Relaxed structures from a DFT study of Cl substituting for Co at the coincidence interface of B20 CoSi(001) with Ta-terminated WC-type TaN(0001)

They can include metastable forms and reference structures, such as a clean host or a free molecule. Learned potentials proposed many of the starting structures, and made any amorphous part.

A slab (ClCo79N63Si80Ta84, net moment 1.2 μB), relaxed in r2SCAN with the first 74 atoms held:
307
Lattice="8.7644 0 0 -4.3822 17.5288 0 0 0 33.45" pbc="T T F"
N 7.292 2.448 13.733
N 1.429 2.474 13.706
N 4.379 2.505 13.719
N -0.018 4.941 13.67
N 2.913 4.954 13.697
N 5.825 4.983 13.695
N -1.473 7.415 13.727
N 1.437 7.44 13.696
N 0.001 9.927 13.716
N 5.828 0.007 13.765
N 4.38 7.473 13.751
N 2.921 9.933 13.775
N 5.842 9.959 13.778
N -1.463 12.439 13.833
N 1.44 12.474 13.785
N 0.008 15.025 13.794
N -1.473 17.503 13.765
N 4.363 17.49 13.776
N 4.381 12.469 13.867
N -2.93 14.991 13.857
N 2.909 14.967 13.851
Ta 2.89 1.722 15.095
Ta 7.297 4.138 15.067
Ta 2.886 6.648 15.109
Ta -1.422 9.074 15.103
Ta 0.023 1.628 15.238
Ta 1.437 4.118 15.25
Ta 4.364 4.226 15.189
Ta 0.008 6.552 15.202
Ta 2.894 11.606 15.223
Ta -1.439 14.159 15.224
Ta -0.01 16.723 15.237
Ta 2.881 16.682 15.194
Ta 5.803 1.726 15.277
Ta 5.821 6.644 15.283
Ta 1.441 9.048 15.258
Ta 4.381 9.159 15.267
Ta 0.008 11.543 15.253
Ta 1.414 14.095 15.29
Ta 5.857 11.592 15.386
Ta 4.412 14.145 15.418
Ta -2.922 16.674 15.365
Co 3.571 2.941 17.19
Co 7.95 3.071 17.195
Co 3.635 7.631 17.232
Co -0.873 7.708 17.216
Si 7.155 0.812 17.318
Si 2.756 5.24 17.264
Si 7.116 5.425 17.272
Si 2.671 0.666 17.35
Si 2.774 9.882 17.358
Si -1.777 9.964 17.398
Co 3.743 12.031 17.443
Co -0.918 12.128 17.419
Co -0.904 16.055 17.429
Co 3.705 16.214 17.409
Si 2.769 14.113 17.507
Si 1.381 12.011 17.594
Si -1.949 14.087 17.613
Si 1.373 16.198 17.593
Si 1.377 7.549 17.685
Si 1.378 2.992 17.815
Si 5.741 3.105 17.772
Co 0.522 5.383 17.993
Co 4.878 5.384 18.036
Si 5.742 7.591 17.963
Co 0.504 9.844 18.002
Co 4.888 0.867 18.053
Co 0.491 0.895 18.177
Co 0.541 14.1 18.211
Si -3.023 16.18 18.212
Co 4.858 9.792 18.264
Si 5.747 11.91 18.281
Co 4.791 14.097 18.467
Cl 4.373 2.425 4.669
Ta -0.011 1.603 6.53
Ta 2.86 1.572 6.506
Ta 5.883 1.572 6.506
Ta 1.427 4.136 6.505
Ta 7.316 4.136 6.506
Ta 4.371 4.185 6.486
Ta 2.912 6.647 6.51
Ta 5.832 6.647 6.511
Ta -0.01 6.651 6.502
Ta -1.474 9.157 6.527
Ta 1.455 9.157 6.527
Ta 4.373 9.157 6.533
Ta -0.009 11.649 6.555
Ta 2.914 11.651 6.56
Ta 5.832 11.651 6.563
Ta -1.474 14.136 6.569
Ta 1.455 14.136 6.567
Ta 4.374 14.137 6.57
Ta -2.931 16.625 6.558
Ta -0.01 16.598 6.559
Ta 2.912 16.625 6.556
N 4.372 2.449 7.938
N 1.445 2.447 7.978
N 7.297 2.446 7.978
N -0.011 4.96 7.969
N 2.908 4.97 7.965
N 5.835 4.971 7.965
N -1.469 7.478 7.983
N 1.449 7.479 7.982
N 4.373 7.48 7.987
N -0.009 9.981 8.01
N 2.914 9.982 8.015
N 5.833 9.983 8.017
N -1.472 12.477 8.041
N 1.453 12.476 8.038
N 4.374 12.477 8.044
N -2.932 14.966 8.045
N -0.01 14.971 8.039
N 2.914 14.966 8.043
N -1.476 17.463 8.01
N 1.456 17.463 8.01
N 4.372 17.465 8.019
Ta -0.011 1.615 9.415
Ta 2.912 1.62 9.396
Ta 5.83 1.619 9.399
Ta 1.452 4.125 9.385
Ta 4.371 4.126 9.376
Ta 7.29 4.125 9.384
Ta -0.011 6.636 9.39
Ta 2.912 6.638 9.394
Ta 5.832 6.638 9.397
Ta -1.47 9.143 9.417
Ta 1.452 9.143 9.417
Ta 4.373 9.145 9.426
Ta -0.009 11.645 9.449
Ta -0.01 16.646 9.441
Ta 2.913 16.641 9.448
Ta 2.914 11.645 9.455
Ta 5.834 11.646 9.461
Ta -1.471 14.143 9.467
Ta 1.453 14.143 9.463
Ta 4.374 14.142 9.475
Ta -2.933 16.641 9.453
N 7.289 2.448 10.846
N 1.448 2.457 10.845
N 4.374 2.459 10.839
N -0.008 4.958 10.827
N 2.91 4.959 10.83
N 5.828 4.965 10.831
N -1.473 7.462 10.847
N 1.449 7.469 10.844
N 4.375 7.471 10.855
N -0.004 9.97 10.875
N 2.915 9.972 10.887
N 5.831 9.977 10.89
N -1.473 12.475 10.92
N 1.454 12.477 10.911
N 4.378 12.478 10.932
N -2.933 14.976 10.932
N -0.009 14.979 10.914
N 2.916 14.972 10.924
N -1.475 17.477 10.883
N 1.45 17.485 10.883
N 4.375 17.475 10.894
Ta -0.015 1.62 12.31
Ta 2.909 1.628 12.284
Ta 5.83 1.631 12.312
Ta 1.448 4.129 12.283
Ta 4.371 4.136 12.275
Ta 7.288 4.125 12.259
Ta -0.012 6.623 12.279
Ta 2.912 6.63 12.274
Ta 5.829 6.634 12.301
Ta -1.472 9.127 12.298
Ta 1.455 9.131 12.316
Ta 4.377 9.137 12.334
Ta -0.007 11.636 12.346
Ta 2.91 16.648 12.346
Ta -0.01 16.661 12.341
Ta 2.917 11.637 12.358
Ta 5.835 11.64 12.389
Ta -1.467 14.144 12.377
Ta 1.453 14.146 12.371
Ta 4.375 14.142 12.412
Ta -2.934 16.648 12.372
Co 2.655 4.353 19.348
Co 7.028 4.377 19.322
Si 3.555 2.198 19.442
Si 7.912 2.226 19.435
Si 3.534 6.638 19.415
Si -0.827 6.654 19.399
Co -1.706 8.825 19.431
Co 2.612 8.779 19.382
Co 2.622 17.49 19.43
Si -0.799 11.049 19.534
Co -1.683 17.504 19.518
Si 3.515 11.031 19.578
Co 2.608 13.117 19.56
Si -0.811 15.353 19.624
Si 3.49 15.409 19.643
Co -1.706 13.163 19.662
Si 0.515 4.416 20.175
Si 4.902 4.423 20.194
Si 0.51 8.821 20.214
Si 0.514 0.047 20.34
Si 4.909 0.028 20.294
Co 1.413 2.175 20.328
Co 5.785 2.165 20.298
Co 1.399 6.552 20.289
Co 5.794 6.569 20.282
Si 4.907 8.81 20.307
Co 1.397 10.926 20.429
Co 5.795 10.95 20.45
Si 0.521 13.185 20.377
Si 4.898 13.188 20.494
Co -2.972 15.34 20.508
Co 1.393 15.31 20.481
Co 3.605 3.112 21.587
Co 7.96 3.119 21.567
Si 2.711 5.237 21.618
Si 7.092 5.245 21.615
Co -0.779 7.48 21.576
Co 3.582 7.476 21.583
Si 2.721 0.883 21.711
Si 7.083 0.883 21.693
Si -1.648 9.62 21.697
Si 2.711 9.6 21.704
Co -0.77 11.859 21.725
Co 3.561 11.855 21.724
Co -0.773 16.272 21.73
Co 3.569 16.285 21.72
Si -1.66 14.023 21.82
Si 2.705 14.014 21.799
Si 1.339 3.063 22.451
Si 5.727 3.06 22.458
Co 0.467 5.293 22.494
Co 4.849 5.293 22.492
Si 1.347 7.427 22.454
Si 5.728 7.424 22.453
Co 0.466 0.93 22.57
Co 4.861 0.925 22.581
Co 0.469 9.665 22.566
Co 4.851 9.662 22.576
Si 1.345 11.802 22.577
Si 5.728 11.805 22.586
Si -3.052 16.226 22.583
Si 1.337 16.222 22.582
Co 0.478 14.057 22.665
Co 4.844 14.061 22.666
Co 2.649 4.364 23.779
Co 7.031 4.37 23.791
Co -1.73 8.728 23.811
Co 2.645 8.733 23.833
Co 2.666 0.003 23.871
Co 7.052 0.009 23.879
Si 3.554 2.237 23.911
Si 7.928 2.26 23.88
Si -0.836 6.596 23.864
Si 3.54 6.604 23.861
Co -1.733 13.121 23.92
Co 2.641 13.123 23.917
Si -0.838 10.968 23.952
Si 3.54 10.965 23.961
Si -0.848 15.377 23.976
Si 3.547 15.39 23.987
Si 4.892 4.447 24.649
Co 1.405 2.229 24.727
Si 0.521 4.434 24.683
Co 1.408 6.569 24.689
Co 5.787 6.589 24.68
Si 0.531 8.794 24.712
Si 4.911 8.803 24.717
Si 0.541 0.066 24.757
Si 4.927 0.077 24.788
Co 5.795 2.184 24.762
Co 1.402 10.945 24.78
Co 5.793 10.938 24.768
Si 0.518 13.168 24.788
Si 4.904 13.187 24.792
Co 1.418 15.319 24.778
Co -2.979 15.371 24.798
Co 3.569 3.141 25.998
Co 7.929 3.142 26.018
Co -0.833 7.508 25.977
Co 3.546 7.509 25.976
Co -0.78 16.321 26.048
Si 7.142 0.935 26.146
Co -0.845 11.863 26.058
Co 3.545 11.878 26.063
Co 3.516 16.316 26.101
Si 7.063 5.324 26.232
Si 2.761 0.94 26.255
Si 2.663 5.292 26.266
Si -1.708 9.633 26.297
Si 2.676 9.635 26.296
Si -1.721 14.034 26.315
Si 2.656 14.017 26.36
Si 5.72 3.292 26.789
Co 0.481 5.34 26.817
Co 4.854 5.375 26.761
Co 0.544 0.981 26.873
Si 1.342 3.164 26.886
Si 1.316 7.487 26.867
Si 5.693 7.504 26.865
Co 0.485 9.684 26.866
Co 4.87 9.694 26.876
Si 1.309 11.862 26.94
Si 5.682 11.877 26.939
Co 0.447 14.045 26.905
Co 4.862 14.117 26.905
Si 1.308 16.15 26.947
Si -3.038 16.298 26.943

A slab (ClCo79N63Si80Ta84, net moment 0.6 μB), relaxed in r2SCAN with the first 74 atoms held:
307
Lattice="8.7644 0 0 -4.3822 17.5288 0 0 0 33.45" pbc="T T F"
N 7.292 2.448 13.733
N 1.429 2.474 13.706
N 4.379 2.505 13.719
N -0.018 4.941 13.67
N 2.913 4.954 13.697
N 5.825 4.983 13.695
N -1.473 7.415 13.727
N 1.437 7.44 13.696
N 0.001 9.927 13.716
N 5.828 0.007 13.765
N 4.38 7.473 13.751
N 2.921 9.933 13.775
N 5.842 9.959 13.778
N -1.463 12.439 13.833
N 1.44 12.474 13.785
N 0.008 15.025 13.794
N -1.473 17.503 13.765
N 4.363 17.49 13.776
N 4.381 12.469 13.867
N -2.93 14.991 13.857
N 2.909 14.967 13.851
Ta 2.89 1.722 15.095
Ta 7.297 4.138 15.067
Ta 2.886 6.648 15.109
Ta -1.422 9.074 15.103
Ta 0.023 1.628 15.238
Ta 1.437 4.118 15.25
Ta 4.364 4.226 15.189
Ta 0.008 6.552 15.202
Ta 2.894 11.606 15.223
Ta -1.439 14.159 15.224
Ta -0.01 16.723 15.237
Ta 2.881 16.682 15.194
Ta 5.803 1.726 15.277
Ta 5.821 6.644 15.283
Ta 1.441 9.048 15.258
Ta 4.381 9.159 15.267
Ta 0.008 11.543 15.253
Ta 1.414 14.095 15.29
Ta 5.857 11.592 15.386
Ta 4.412 14.145 15.418
Ta -2.922 16.674 15.365
Co 3.571 2.941 17.19
Co 7.95 3.071 17.195
Co 3.635 7.631 17.232
Co -0.873 7.708 17.216
Si 7.155 0.812 17.318
Si 2.756 5.24 17.264
Si 7.116 5.425 17.272
Si 2.671 0.666 17.35
Si 2.774 9.882 17.358
Si -1.777 9.964 17.398
Co 3.743 12.031 17.443
Co -0.918 12.128 17.419
Co -0.904 16.055 17.429
Co 3.705 16.214 17.409
Si 2.769 14.113 17.507
Si 1.381 12.011 17.594
Si -1.949 14.087 17.613
Si 1.373 16.198 17.593
Si 1.377 7.549 17.685
Si 1.378 2.992 17.815
Si 5.741 3.105 17.772
Co 0.522 5.383 17.993
Co 4.878 5.384 18.036
Si 5.742 7.591 17.963
Co 0.504 9.844 18.002
Co 4.888 0.867 18.053
Co 0.491 0.895 18.177
Co 0.541 14.1 18.211
Si -3.023 16.18 18.212
Co 4.858 9.792 18.264
Si 5.747 11.91 18.281
Co 4.791 14.097 18.467
Ta -0.011 1.605 6.521
Ta 2.911 1.606 6.519
Ta 5.832 1.606 6.52
Ta 1.45 4.12 6.5
Ta 4.372 4.12 6.501
Ta 7.293 4.12 6.5
Ta -0.01 6.638 6.503
Ta 2.912 6.638 6.505
Ta 5.832 6.638 6.506
Ta -1.471 9.15 6.527
Ta 1.452 9.15 6.526
Ta 4.373 9.15 6.531
Ta -0.01 16.633 6.549
Ta -0.009 11.65 6.553
Ta 2.914 11.65 6.557
Ta 5.833 11.65 6.559
Ta -1.471 14.141 6.567
Ta 1.452 14.141 6.565
Ta 4.373 14.141 6.571
Ta -2.932 16.632 6.553
Ta 2.912 16.632 6.551
N 1.449 2.449 7.983
N 4.372 2.449 7.983
N 7.293 2.448 7.983
N -0.011 4.961 7.968
N 2.911 4.962 7.969
N 5.832 4.962 7.97
N -1.471 7.473 7.981
N 1.451 7.473 7.98
N 4.373 7.474 7.984
N -0.009 9.979 8.008
N 2.914 9.98 8.012
N 5.833 9.98 8.014
N -1.471 12.477 8.037
N 1.453 12.477 8.035
N 4.374 12.478 8.041
N -2.932 14.971 8.042
N -0.01 14.971 8.037
N 2.914 14.971 8.04
N -1.473 17.47 8.013
N 1.451 17.47 8.013
N 4.372 17.469 8.015
Ta -0.011 1.618 9.41
Ta 2.91 1.619 9.406
Ta 5.832 1.619 9.409
Ta 1.45 4.126 9.386
Ta 4.371 4.127 9.386
Ta 7.293 4.126 9.384
Ta -0.01 6.635 9.389
Ta 2.912 6.636 9.391
Ta 5.832 6.636 9.394
Ta -1.47 9.142 9.415
Ta 1.452 9.142 9.416
Ta 4.373 9.143 9.423
Ta -0.009 11.644 9.446
Ta -2.932 16.642 9.449
Ta -0.01 16.644 9.441
Ta 2.912 16.643 9.445
Ta 2.914 11.645 9.453
Ta 5.834 11.645 9.458
Ta -1.471 14.144 9.465
Ta 1.452 14.144 9.46
Ta 4.374 14.143 9.473
N 7.291 2.449 10.849
N 1.445 2.458 10.848
N 4.374 2.459 10.848
N -0.008 4.959 10.83
N 2.909 4.96 10.833
N 5.829 4.967 10.833
N -1.474 7.462 10.847
N 1.449 7.468 10.844
N 4.375 7.471 10.854
N -0.005 9.97 10.874
N 2.915 9.971 10.885
N 5.831 9.977 10.888
N -1.473 12.474 10.918
N 1.454 12.477 10.909
N 4.378 12.478 10.93
N -2.933 14.976 10.931
N -0.009 14.978 10.913
N 2.916 14.972 10.923
N -1.475 17.475 10.885
N 1.45 17.483 10.885
N 4.374 17.475 10.892
Ta -0.015 1.62 12.31
Ta 2.909 1.627 12.287
Ta 5.83 1.63 12.315
Ta 1.448 4.129 12.283
Ta 4.371 4.137 12.278
Ta 7.288 4.126 12.259
Ta -0.012 6.624 12.279
Ta 2.912 6.63 12.274
Ta 5.829 6.634 12.3
Ta -1.472 9.127 12.297
Ta 1.456 9.131 12.315
Ta 4.377 9.137 12.333
Ta -0.007 11.636 12.345
Ta 2.91 16.648 12.345
Ta -0.01 16.66 12.341
Ta 2.917 11.637 12.356
Ta 5.835 11.64 12.387
Ta -1.467 14.144 12.375
Ta 1.453 14.145 12.37
Ta 4.375 14.142 12.411
Ta -2.934 16.648 12.371
Co 2.654 4.357 19.345
Co 7.027 4.379 19.318
Si 3.553 2.196 19.436
Si 7.91 2.225 19.429
Si 3.535 6.64 19.413
Si -0.829 6.657 19.395
Co -1.706 8.828 19.431
Co 2.614 8.781 19.383
Co 2.621 17.485 19.428
Si -0.795 11.051 19.534
Co -1.684 17.499 19.518
Si 3.515 11.033 19.581
Co 2.612 13.12 19.566
Si -0.811 15.351 19.627
Si 3.491 15.406 19.647
Co -1.707 13.161 19.668
Si 0.514 4.417 20.168
Si 4.901 4.425 20.188
Si 0.511 8.827 20.212
Si 0.512 0.042 20.337
Si 4.907 0.022 20.29
Co 1.411 2.175 20.318
Co 5.784 2.162 20.29
Co 1.396 6.556 20.288
Co 5.793 6.572 20.279
Si 4.908 8.812 20.308
Co 1.398 10.926 20.438
Si 0.525 13.186 20.385
Co 5.799 10.953 20.456
Si 4.899 13.191 20.504
Co -2.971 15.336 20.519
Co 1.393 15.307 20.487
Co 3.599 3.114 21.573
Co 7.96 3.119 21.554
Si 2.712 5.24 21.61
Si 7.091 5.246 21.602
Co -0.773 7.485 21.573
Co 3.583 7.479 21.582
Si 2.709 0.879 21.704
Si 7.079 0.878 21.681
Si -1.645 9.622 21.7
Si 2.713 9.602 21.71
Co -0.769 11.854 21.724
Co 3.567 11.853 21.732
Co -0.775 16.272 21.74
Co 3.579 16.276 21.73
Si -1.653 14.021 21.83
Si 2.716 14.014 21.813
Si 1.333 3.067 22.437
Si 5.721 3.062 22.44
Co 0.464 0.928 22.55
Co 0.465 5.301 22.478
Co 4.848 5.293 22.489
Si 1.35 7.431 22.455
Si 5.729 7.416 22.454
Co 4.846 0.922 22.571
Co 0.471 9.675 22.577
Co 4.855 9.657 22.58
Si 1.35 11.812 22.586
Si 5.73 11.809 22.602
Si -3.054 16.209 22.608
Si 1.342 16.212 22.583
Co 0.486 14.06 22.668
Co 4.857 14.06 22.694
Co 7.027 0.018 23.846
Co 2.646 4.368 23.767
Co 7.031 4.374 23.765
Co -1.728 8.716 23.804
Co 2.645 8.728 23.838
Co 2.636 -0.001 23.875
Si 3.534 2.245 23.874
Si 7.916 2.249 23.863
Si -0.835 6.594 23.864
Si 3.541 6.596 23.859
Co -1.706 13.131 23.935
Co 2.661 13.122 23.928
Si -0.827 10.976 23.966
Si 3.547 10.961 23.969
Si -0.845 15.393 23.985
Si 3.555 15.383 24.01
Si 0.489 0.085 24.719
Si 4.904 0.072 24.749
Co 1.402 2.22 24.691
Co 5.786 2.215 24.692
Si 0.52 4.437 24.66
Si 4.906 4.43 24.665
Co 1.405 6.57 24.685
Co 5.79 6.566 24.687
Si 0.531 8.793 24.719
Si 4.913 8.772 24.713
Co 5.809 10.9 24.751
Co 1.406 10.957 24.795
Si 0.555 13.192 24.813
Co 1.414 15.36 24.797
Si 4.941 13.197 24.857
Co -2.972 15.327 24.93
Co 3.539 3.15 25.966
Co 7.918 3.161 25.955
Co -0.835 7.498 25.979
Co 3.541 7.478 25.977
Co -0.84 11.885 26.099
Co 3.607 11.894 26.064
Co -0.815 16.311 26.069
Co 3.549 16.312 26.052
Si 2.667 5.276 26.235
Si 7.048 5.281 26.241
Si -1.584 14.041 26.191
Si 2.657 0.935 26.303
Si 7.035 0.933 26.279
Si -1.721 9.609 26.334
Si 2.665 9.617 26.291
Si 2.795 14.076 26.307
Co 0.451 1.029 26.817
Si 1.302 3.162 26.843
Co 0.478 5.337 26.805
Co 4.862 5.322 26.809
Co 4.856 0.997 26.852
Si 5.686 3.146 26.855
Si 1.31 7.483 26.868
Si 5.689 7.461 26.877
Co 4.84 9.621 26.857
Co 0.483 9.693 26.864
Si 5.71 11.713 26.949
Co 0.564 14.112 26.931
Si 1.339 16.327 26.942
Si 1.367 11.885 26.951
Si -3.089 16.426 27
Cl -2.912 15.678 28.95

A slab (ClCo79N63Si80Ta84, net moment 1.7 μB), relaxed in r2SCAN with the first 74 atoms held:
307
Lattice="8.7644 0 0 -4.3822 17.5288 0 0 0 33.45" pbc="T T F"
N 7.292 2.448 13.733
N 1.429 2.474 13.706
N 4.379 2.505 13.719
N -0.018 4.941 13.67
N 2.913 4.954 13.697
N 5.825 4.983 13.695
N -1.473 7.415 13.727
N 1.437 7.44 13.696
N 0.001 9.927 13.716
N 5.828 0.007 13.765
N 4.38 7.473 13.751
N 2.921 9.933 13.775
N 5.842 9.959 13.778
N -1.463 12.439 13.833
N 1.44 12.474 13.785
N 0.008 15.025 13.794
N -1.473 17.503 13.765
N 4.363 17.49 13.776
N 4.381 12.469 13.867
N -2.93 14.991 13.857
N 2.909 14.967 13.851
Ta 2.89 1.722 15.095
Ta 7.297 4.138 15.067
Ta 2.886 6.648 15.109
Ta -1.422 9.074 15.103
Ta 0.023 1.628 15.238
Ta 1.437 4.118 15.25
Ta 4.364 4.226 15.189
Ta 0.008 6.552 15.202
Ta 2.894 11.606 15.223
Ta -1.439 14.159 15.224
Ta -0.01 16.723 15.237
Ta 2.881 16.682 15.194
Ta 5.803 1.726 15.277
Ta 5.821 6.644 15.283
Ta 1.441 9.048 15.258
Ta 4.381 9.159 15.267
Ta 0.008 11.543 15.253
Ta 1.414 14.095 15.29
Ta 5.857 11.592 15.386
Ta 4.412 14.145 15.418
Ta -2.922 16.674 15.365
Co 3.571 2.941 17.19
Co 7.95 3.071 17.195
Co 3.635 7.631 17.232
Co -0.873 7.708 17.216
Si 7.155 0.812 17.318
Si 2.756 5.24 17.264
Si 7.116 5.425 17.272
Si 2.671 0.666 17.35
Si 2.774 9.882 17.358
Si -1.777 9.964 17.398
Co 3.743 12.031 17.443
Co -0.918 12.128 17.419
Co -0.904 16.055 17.429
Co 3.705 16.214 17.409
Si 2.769 14.113 17.507
Si 1.381 12.011 17.594
Si -1.949 14.087 17.613
Si 1.373 16.198 17.593
Si 1.377 7.549 17.685
Si 1.378 2.992 17.815
Si 5.741 3.105 17.772
Co 0.522 5.383 17.993
Co 4.878 5.384 18.036
Si 5.742 7.591 17.963
Co 0.504 9.844 18.002
Co 4.888 0.867 18.053
Co 0.491 0.895 18.177
Co 0.541 14.1 18.211
Si -3.023 16.18 18.212
Co 4.858 9.792 18.264
Si 5.747 11.91 18.281
Co 4.791 14.097 18.467
Ta -0.01 1.605 6.521
Ta 2.911 1.606 6.52
Ta 5.832 1.606 6.52
Ta 1.45 4.12 6.5
Ta 4.372 4.12 6.501
Ta 7.293 4.12 6.5
Ta -0.01 6.638 6.503
Ta 2.912 6.638 6.504
Ta 5.832 6.638 6.506
Ta -1.471 9.15 6.527
Ta 1.452 9.15 6.526
Ta 4.373 9.15 6.531
Ta -0.01 16.633 6.549
Ta -0.009 11.65 6.553
Ta 2.914 11.65 6.557
Ta 5.833 11.65 6.559
Ta -1.471 14.141 6.567
Ta 1.452 14.141 6.565
Ta 4.373 14.141 6.571
Ta -2.932 16.632 6.553
Ta 2.912 16.632 6.551
N 1.449 2.449 7.983
N 4.372 2.449 7.983
N 7.293 2.448 7.983
N -0.011 4.961 7.968
N 2.911 4.962 7.969
N 5.832 4.962 7.97
N -1.471 7.473 7.981
N 1.451 7.473 7.981
N 4.373 7.474 7.984
N -0.009 9.979 8.008
N 2.914 9.98 8.012
N 5.833 9.98 8.014
N -1.471 12.477 8.038
N 1.453 12.477 8.035
N 4.374 12.478 8.042
N -2.932 14.971 8.042
N -0.01 14.971 8.037
N 2.914 14.971 8.04
N -1.472 17.47 8.013
N 1.451 17.47 8.013
N 4.372 17.469 8.015
Ta -0.011 1.618 9.41
Ta 2.91 1.619 9.406
Ta 5.832 1.619 9.409
Ta 1.45 4.126 9.386
Ta 4.371 4.127 9.386
Ta 7.293 4.126 9.384
Ta -0.01 6.635 9.389
Ta 2.912 6.636 9.391
Ta 5.832 6.636 9.394
Ta -1.47 9.142 9.415
Ta 1.452 9.142 9.415
Ta 4.373 9.143 9.423
Ta -0.009 11.644 9.446
Ta -2.932 16.642 9.449
Ta -0.01 16.644 9.44
Ta 2.912 16.643 9.445
Ta 2.914 11.645 9.453
Ta 5.834 11.645 9.458
Ta -1.471 14.144 9.464
Ta 1.452 14.144 9.46
Ta 4.374 14.143 9.473
N 7.291 2.449 10.849
N 1.445 2.458 10.848
N 4.374 2.459 10.848
N -0.008 4.959 10.83
N 2.909 4.96 10.833
N 5.829 4.967 10.833
N -1.474 7.462 10.847
N 1.449 7.468 10.844
N 4.375 7.471 10.854
N -0.005 9.97 10.874
N 2.915 9.971 10.885
N 5.831 9.977 10.888
N -1.473 12.474 10.918
N 1.454 12.477 10.909
N 4.378 12.478 10.93
N -2.933 14.976 10.931
N -0.009 14.978 10.913
N 2.916 14.972 10.923
N -1.475 17.475 10.885
N 1.45 17.483 10.885
N 4.374 17.475 10.892
Ta -0.015 1.62 12.31
Ta 2.909 1.627 12.287
Ta 5.83 1.63 12.315
Ta 1.448 4.129 12.283
Ta 4.371 4.137 12.278
Ta 7.288 4.126 12.259
Ta -0.012 6.624 12.279
Ta 2.912 6.63 12.274
Ta 5.829 6.634 12.3
Ta -1.472 9.128 12.297
Ta 1.456 9.131 12.315
Ta 4.377 9.137 12.333
Ta -0.007 11.636 12.345
Ta 2.91 16.648 12.345
Ta -0.01 16.66 12.341
Ta 2.917 11.637 12.357
Ta 5.835 11.64 12.387
Ta -1.467 14.144 12.375
Ta 1.453 14.145 12.37
Ta 4.375 14.142 12.411
Ta -2.934 16.648 12.371
Co 2.653 4.353 19.346
Co 7.028 4.377 19.321
Si 3.555 2.197 19.442
Si 7.912 2.225 19.436
Si 3.533 6.638 19.412
Si -0.828 6.655 19.398
Co -1.705 8.825 19.431
Co 2.611 8.778 19.382
Co 2.621 17.488 19.431
Si -0.802 11.05 19.536
Co -1.682 17.504 19.519
Si 3.517 11.03 19.578
Co 2.608 13.117 19.559
Si -0.812 15.353 19.625
Si 3.49 15.408 19.644
Co -1.706 13.166 19.66
Si 0.513 4.413 20.175
Si 4.902 4.422 20.192
Si 0.509 8.823 20.214
Si 0.515 0.046 20.341
Si 4.909 0.028 20.295
Co 1.413 2.174 20.328
Co 5.786 2.162 20.301
Co 1.396 6.55 20.289
Co 5.793 6.569 20.28
Si 4.907 8.812 20.306
Co 1.399 10.927 20.427
Si 0.521 13.182 20.375
Co 5.794 10.95 20.452
Si 4.9 13.187 20.494
Co -2.973 15.339 20.509
Co 1.392 15.308 20.485
Co 3.61 3.111 21.587
Co 7.957 3.116 21.569
Si 2.712 5.237 21.61
Si 7.09 5.243 21.614
Co -0.779 7.481 21.575
Co 3.584 7.476 21.58
Si 2.724 0.884 21.713
Si 7.084 0.881 21.696
Si -1.649 9.621 21.698
Si 2.709 9.599 21.703
Co -0.769 11.863 21.73
Co 3.56 11.854 21.724
Co -0.767 16.273 21.733
Co 3.57 16.283 21.721
Si -1.66 14.023 21.819
Si 2.707 14.012 21.801
Si 1.336 3.061 22.448
Si 5.727 3.058 22.466
Co 0.46 5.294 22.489
Co 4.851 5.295 22.485
Si 1.346 7.425 22.455
Si 5.727 7.422 22.455
Co 0.466 0.925 22.569
Co 4.866 0.93 22.598
Co 0.469 9.658 22.567
Co 4.85 9.66 22.577
Si 1.345 11.796 22.577
Si 5.729 11.803 22.584
Si -3.051 16.224 22.584
Si 1.34 16.221 22.587
Co 0.476 14.053 22.669
Co 4.846 14.059 22.667
Co 2.648 4.373 23.753
Co 7.018 4.367 23.793
Co -1.731 8.721 23.809
Co 2.647 8.729 23.831
Co 2.672 -0.001 23.868
Co 7.055 0.007 23.881
Si 3.557 2.243 23.908
Si 7.921 2.258 23.884
Si -0.838 6.59 23.867
Si 3.542 6.6 23.86
Co -1.73 13.118 23.92
Co 2.642 13.118 23.916
Si -0.836 10.963 23.95
Si 3.54 10.961 23.961
Si -0.843 15.378 23.982
Si 3.55 15.387 23.988
Si 4.888 4.446 24.65
Co 1.413 2.222 24.707
Si 0.528 4.433 24.675
Co 1.406 6.569 24.684
Co 5.789 6.577 24.686
Si 0.529 8.786 24.714
Si 4.913 8.795 24.717
Si 0.551 0.064 24.757
Si 4.933 0.079 24.805
Co 5.796 2.181 24.838
Co 1.403 10.938 24.78
Co 5.796 10.934 24.766
Si 0.521 13.161 24.79
Si 4.906 13.183 24.792
Co 1.421 15.313 24.776
Co -2.974 15.368 24.801
Co 3.555 3.16 25.963
Co 7.948 3.156 25.993
Co -0.84 7.497 25.978
Co 3.545 7.505 25.973
Si 7.182 0.933 26.131
Co -0.846 11.857 26.057
Co 3.547 11.872 26.061
Co -0.774 16.319 26.055
Co 3.52 16.308 26.102
Si 2.789 0.964 26.259
Si 2.655 5.284 26.252
Si 7.039 5.279 26.27
Si -1.709 9.624 26.294
Si 2.675 9.629 26.295
Si -1.717 14.031 26.321
Si 2.658 14.01 26.36
Co 0.475 5.337 26.81
Co 4.837 5.37 26.781
Co 0.562 0.981 26.87
Si 1.348 3.162 26.869
Si 5.664 3.24 26.93
Si 1.31 7.48 26.869
Si 5.69 7.496 26.867
Co 0.483 9.678 26.865
Co 4.87 9.689 26.875
Si 1.31 11.855 26.939
Si 5.682 11.872 26.938
Co 0.45 14.035 26.904
Co 4.866 14.113 26.904
Si -3.031 16.298 26.943
Si 1.319 16.133 26.952
Cl 5.833 2.466 28.872
